Relaxed point defects in ZrNb2O7 (C2/c)

Each is one defect in a periodic cell, named by the atoms that it adds and removes. Nearby atoms may have rearranged, and its site needn't be the most stable one. Unless it was free, the lattice is the bulk crystal's, which may come from another functional.

One interstitial H atom (HNb16O56Zr8, charge -1), loosely relaxed in r2SCAN:
81
Lattice="8.6802 -2.4659 -5.7259 8.9986 -2.4659 5.6392 -0.1592 -9.8634 -5.6825" pbc="T T T"
O 8.573 -11.878 -9.987
Nb 6.861 -11.111 -9.532
O 11.184 -11.998 -8.58
O 7.288 -10.129 -8.063
Nb 10.341 -8.594 -7.626
O 8.597 -7.896 -7.196
O 13.816 -11.916 -6.879
O 4.988 -9.487 -6.822
Nb 6.892 -8.658 -6.675
O 9.966 -10.13 -6.256
O 9.957 -5.23 -6.278
O 11.145 -7.714 -5.779
Zr 13.107 -13.538 -5.744
O 11.213 -12.638 -5.739
O 2.373 -10.188 -5.703
Zr 12.999 -8.573 -5.727
O 6.144 -7.124 -5.708
O 16.17 -12.101 -5.272
O 7.163 -4.678 -5.314
O 7.355 -9.672 -5.236
Nb 10.401 -11.105 -4.789
Nb 1.618 -8.647 -4.742
Nb 10.226 -6.165 -4.703
O 12.334 -10.27 -4.634
O 3.521 -7.8 -4.631
O 8.695 -11.869 -4.314
O 8.701 -7.351 -4.314
H 8.7 -5.248 -4.335
O 13.91 -12.734 -4.008
O 5.067 -10.27 -3.996
O 13.897 -7.794 -4.019
O 5.063 -5.382 -3.964
Nb 7.175 -6.16 -3.94
Nb 6.982 -11.095 -3.829
O 10.056 -9.679 -3.377
O 1.246 -7.176 -3.354
O 10.236 -4.665 -3.344
O 11.288 -12.073 -2.909
Zr 13.143 -11.12 -2.9
O 15.027 -10.176 -2.906
Zr 4.418 -8.543 -2.905
O 11.248 -7.125 -2.929
Zr 13.094 -6.142 -2.948
O 2.448 -4.641 -2.895
Zr 4.358 -3.745 -2.905
O 6.214 -2.781 -2.905
O 6.276 -7.703 -2.847
O 7.43 -10.13 -2.362
O 16.262 -7.647 -2.438
O 7.452 -5.21 -2.38
Nb 10.507 -8.656 -1.937
Nb 10.56 -3.597 -1.903
O 12.421 -9.479 -1.793
O 3.596 -6.99 -1.755
O 12.47 -4.521 -1.778
O 3.589 -2.089 -1.776
O 8.794 -2.938 -1.467
O 8.806 -7.891 -1.425
O 13.93 -7 -1.237
Nb 15.863 -6.1 -1.138
O 5.144 -4.539 -1.145
Nb 7.053 -8.572 -0.992
Nb 7.082 -3.729 -1.008
O 10.131 -10.132 -0.558
O 10.155 -5.172 -0.584
Zr 13.288 -8.592 -0.07
O 11.375 -7.71 -0.078
O 15.123 -4.613 -0.099
O 6.25 -7.1 -0.009
O 6.28 -2.206 -0.048
Zr 4.394 -1.305 -0.025
O 7.514 -4.707 0.461
Nb 10.582 -6.178 0.863
O 12.517 -5.342 1.026
O 3.647 -2.917 1.035
O 8.856 -6.915 1.352
Nb 7.127 -6.198 1.845
O 10.214 -4.704 2.253
O 6.334 -2.779 2.787
Nb 10.663 -3.746 3.734
O 8.945 -2.954 4.196

One interstitial H atom (HNb16O56Zr8, atomic moments summing to 0.9 μB), loosely relaxed in r2SCAN:
81
Lattice="8.6802 -2.4659 -5.7259 8.9986 -2.4659 5.6392 -0.1592 -9.8634 -5.6825" pbc="T T T"
O 8.545 -11.909 -10.005
Nb 6.827 -11.134 -9.49
O 11.123 -12.063 -8.603
O 7.279 -10.138 -8.033
Nb 10.349 -8.669 -7.658
O 8.64 -7.915 -7.155
O 13.825 -11.954 -6.85
O 4.99 -9.471 -6.802
Nb 6.913 -8.622 -6.669
O 9.99 -10.144 -6.271
O 11.207 -12.66 -5.763
Zr 13.1 -8.671 -5.759
O 11.214 -7.738 -5.775
O 2.381 -10.192 -5.717
O 6.169 -7.073 -5.706
O 16.215 -12.116 -5.227
O 7.343 -9.627 -5.197
O 7.49 -4.562 -5.094
Nb 10.433 -11.146 -4.808
Nb 1.582 -8.675 -4.772
Nb 10.437 -6.228 -4.82
O 12.355 -10.297 -4.651
H 8.242 -4.087 -4.706
O 3.514 -7.827 -4.604
O 8.713 -11.885 -4.316
O 8.704 -6.928 -4.319
O 13.913 -12.763 -4.012
O 5.06 -10.291 -3.975
O 13.894 -7.836 -4.018
O 5.107 -5.348 -3.996
Nb 7.016 -11.106 -3.837
Nb 6.978 -6.232 -3.795
O 10.023 -4.687 -3.463
O 10.059 -9.652 -3.425
O 1.212 -7.196 -3.392
O 11.31 -12.062 -2.933
Zr 13.166 -11.123 -2.905
O 15.048 -10.197 -2.891
Zr 4.317 -8.682 -2.867
O 11.264 -7.12 -2.93
Zr 13.152 -6.227 -2.906
O 2.471 -4.684 -2.886
Zr 4.332 -3.723 -2.869
O 6.219 -2.797 -2.857
O 6.204 -7.731 -2.849
O 7.431 -10.131 -2.355
O 16.261 -7.667 -2.392
O 7.44 -5.22 -2.347
Nb 10.493 -8.657 -1.965
Nb 10.5 -3.738 -1.981
O 12.429 -9.48 -1.813
O 3.596 -7.03 -1.769
O 12.414 -4.559 -1.811
O 3.621 -2.09 -1.772
O 8.782 -7.915 -1.466
O 8.792 -2.986 -1.465
O 13.958 -7.018 -1.165
Nb 15.881 -6.076 -1.173
O 5.149 -4.564 -1.137
Nb 7.071 -8.665 -0.957
Nb 7.079 -3.724 -0.968
O 10.138 -10.145 -0.592
O 10.137 -5.218 -0.593
O 1.322 -2.741 -0.54
Zr 13.252 -8.65 -0.079
O 11.37 -7.734 -0.084
O 15.108 -4.637 -0.073
Zr 13.241 -3.736 -0.066
O 6.292 -7.133 -0.009
O 6.293 -2.191 -0.024
Zr 4.416 -1.267 -0.022
O 7.514 -4.719 0.496
Nb 10.581 -6.208 0.872
O 12.511 -5.373 1.031
O 3.665 -2.899 1.084
O 8.872 -6.958 1.379
Nb 7.164 -6.209 1.866
O 10.228 -4.739 2.253
O 6.329 -2.77 2.798
Nb 10.678 -3.731 3.708
O 8.977 -2.971 4.208

One interstitial H atom (HNb40O140Zr20, charge +1), loosely relaxed in r2SCAN:
201
Lattice="8.5209 -2.4659 -11.4084 -9.1579 -2.4659 -11.3217 -0.3185 9.8634 -11.3651" pbc="T T T"
H -0.922 4.284 -32.7
O -0.826 4.444 -29.832
Nb -2.542 3.705 -29.318
O 1.749 4.631 -28.444
O -3.334 5.235 -28.384
O -2.099 2.72 -27.858
Nb 0.953 6.153 -27.497
O -0.759 0.487 -26.988
O -0.761 5.418 -26.991
Nb -2.475 1.22 -26.479
Nb -2.473 6.156 -26.483
O 0.592 2.723 -26.12
O 1.82 5.233 -25.606
Zr 3.701 6.157 -25.605
Zr -5.136 3.7 -25.548
O -3.259 4.635 -25.536
O -2.028 2.215 -25.02
Nb 1.033 3.713 -24.655
O 2.962 2.877 -24.491
O -5.884 5.341 -24.444
O -0.674 -0.498 -24.146
O -0.679 4.45 -24.147
O 4.521 5.335 -23.859
O -4.316 2.87 -23.811
Nb 6.435 6.177 -23.7
Nb -2.378 -1.241 -23.639
Nb -2.391 3.708 -23.643
O 0.671 2.212 -23.282
O 0.674 7.15 -23.278
O 1.906 -0.301 -22.766
Zr 3.779 3.697 -22.751
O 1.903 4.634 -22.763
O -3.172 0.274 -22.687
Zr -5.049 1.23 -22.713
O -3.183 5.231 -22.694
Zr -5.055 6.159 -22.709
O -6.951 7.095 -22.694
O -1.879 -2.26 -22.191
O -1.949 2.713 -22.182
O 6.919 5.238 -22.2
Nb 1.114 1.226 -21.82
Nb 1.114 6.157 -21.817
O 3.044 2.058 -21.648
O -5.8 4.531 -21.597
O 3.045 6.996 -21.646
O -0.597 -4.601 -21.306
O -0.596 0.482 -21.31
O -0.598 5.42 -21.309
O -4.237 2.056 -20.971
O 4.608 4.533 -21.021
O -4.239 6.999 -20.972
Nb -2.414 -3.648 -20.792
Nb -2.307 1.225 -20.8
Nb 6.525 3.69 -20.848
Nb -2.31 6.157 -20.801
O 0.684 -2.261 -20.426
O 0.757 2.711 -20.434
O -8.11 5.234 -20.42
O 0.758 7.65 -20.437
O -3.099 -0.3 -19.853
O 1.979 0.274 -19.933
Zr 3.857 1.232 -19.906
O 5.736 2.172 -19.9
O -6.866 2.784 -19.874
Zr -4.971 3.693 -19.866
O -3.098 4.636 -19.854
O 1.988 5.229 -19.924
Zr 3.86 6.156 -19.908
O 5.754 7.095 -19.922
O -6.838 7.707 -19.867
Zr -5.001 -1.186 -19.842
O 6.973 4.689 -19.39
O -1.884 -2.72 -19.334
O -1.866 2.213 -19.338
O -1.869 7.153 -19.341
Nb 1.182 -1.238 -18.979
Nb 1.198 3.706 -18.973
Nb -7.631 6.179 -18.925
O 3.112 -2.066 -18.817
O -5.716 0.426 -18.757
O 3.123 2.868 -18.805
O -5.716 5.335 -18.765
O 3.134 7.805 -18.811
O -0.521 -0.496 -18.474
O -0.514 4.447 -18.469
O 4.68 0.402 -18.175
O 4.69 5.337 -18.173
O -4.158 -2.053 -18.132
O -4.156 2.874 -18.124
O -4.149 7.803 -18.121
Nb 6.602 1.243 -18.004
Nb -2.227 3.709 -17.96
Nb -2.244 -1.207 -17.945
O 0.827 -2.722 -17.596
O 0.834 2.213 -17.596
O -8.012 4.678 -17.564
O 0.841 7.147 -17.599
Zr 3.936 -1.234 -17.073
O 2.053 -0.306 -17.094
O 5.821 2.766 -17.053
Zr 3.943 3.697 -17.067
O 2.066 4.633 -17.083
Zr -4.897 -3.699 -17.023
O -3.023 0.311 -17.007
Zr -4.905 1.255 -17.006
O -6.784 2.174 -17.033
O -3.012 5.234 -17.013
Zr -4.892 6.159 -17.025
O -1.791 -2.208 -16.497
O 7.052 0.253 -16.544
O -1.786 2.72 -16.496
O -1.777 7.657 -16.496
Nb 1.278 1.22 -16.135
Nb -7.575 3.699 -16.091
Nb 1.281 6.155 -16.136
O 3.198 -2.87 -15.97
O 3.206 2.057 -15.964
O 3.204 6.996 -15.965
O -5.638 -0.396 -15.92
O -5.641 4.532 -15.928
O -0.438 0.489 -15.626
O -0.432 5.417 -15.629
O -4.079 -2.866 -15.289
O 4.759 -0.406 -15.338
O -4.075 2.074 -15.278
O 4.762 4.527 -15.329
O -4.074 6.991 -15.291
Nb 6.687 -1.243 -15.172
Nb -2.147 1.232 -15.112
Nb -2.142 6.16 -15.125
O 0.904 -2.213 -14.758
O 0.916 2.716 -14.755
O 0.908 7.653 -14.758
O -7.924 0.257 -14.713
O 5.897 -2.766 -14.222
O -6.699 -2.162 -14.191
Zr -4.818 -1.232 -14.188
O -2.944 -0.29 -14.17
O 2.144 0.296 -14.241
Zr 4.026 1.228 -14.227
O 5.908 2.161 -14.204
O -6.693 2.775 -14.2
Zr -4.811 3.723 -14.196
O -2.93 4.639 -14.174
O 2.145 5.231 -14.242
O -1.716 -2.713 -13.657
O 7.131 -0.255 -13.707
O -1.705 2.224 -13.651
O -1.707 7.145 -13.653
Nb 1.34 -1.22 -13.297
Nb -7.472 1.258 -13.263
Nb 1.364 3.706 -13.295
Nb 1.35 8.639 -13.3
O 3.275 -2.065 -13.135
O -5.557 0.413 -13.078
O 3.286 2.866 -13.125
O -0.368 -0.481 -12.788
O -0.346 4.456 -12.785
O -0.367 9.375 -12.784
O 4.85 0.397 -12.482
O -4.01 -2.058 -12.442
O -3.996 2.894 -12.449
Nb -2.078 -1.223 -12.279
Nb -2.056 3.727 -12.28
O -7.834 -0.255 -11.877
O 0.992 2.219 -11.911
O 0.991 7.153 -11.908
O 5.965 -2.158 -11.388
Zr 4.077 -1.252 -11.42
O 2.217 -0.295 -11.403
Zr -4.712 1.28 -11.369
O 2.229 4.635 -11.397
O -2.863 0.303 -11.332
O -2.847 5.254 -11.336
O -1.632 -2.213 -10.817
O -1.631 2.728 -10.818
Nb 1.435 1.228 -10.45
Nb 1.442 6.155 -10.452
Nb -7.302 -1.177 -10.417
O 3.364 2.063 -10.282
O -5.473 -0.397 -10.246
O -0.278 0.493 -9.945
O -0.278 5.431 -9.945
O 4.916 -0.399 -9.644
O -3.92 2.064 -9.607
Nb -1.991 1.23 -9.441
O 1.078 2.724 -9.067
O 2.308 0.301 -8.558
Zr -4.632 -1.248 -8.47
O -2.773 -0.292 -8.488
O -1.549 2.221 -7.98
Nb 1.523 -1.225 -7.61
Nb 1.503 3.724 -7.606
O -0.187 -0.479 -7.103
O -0.208 4.455 -7.103
Nb -1.895 -1.215 -6.595
O 1.152 2.223 -6.231
O 2.387 -0.294 -5.718
O -2.701 0.3 -5.654
Nb 1.595 1.228 -4.773
O -0.118 0.489 -4.266
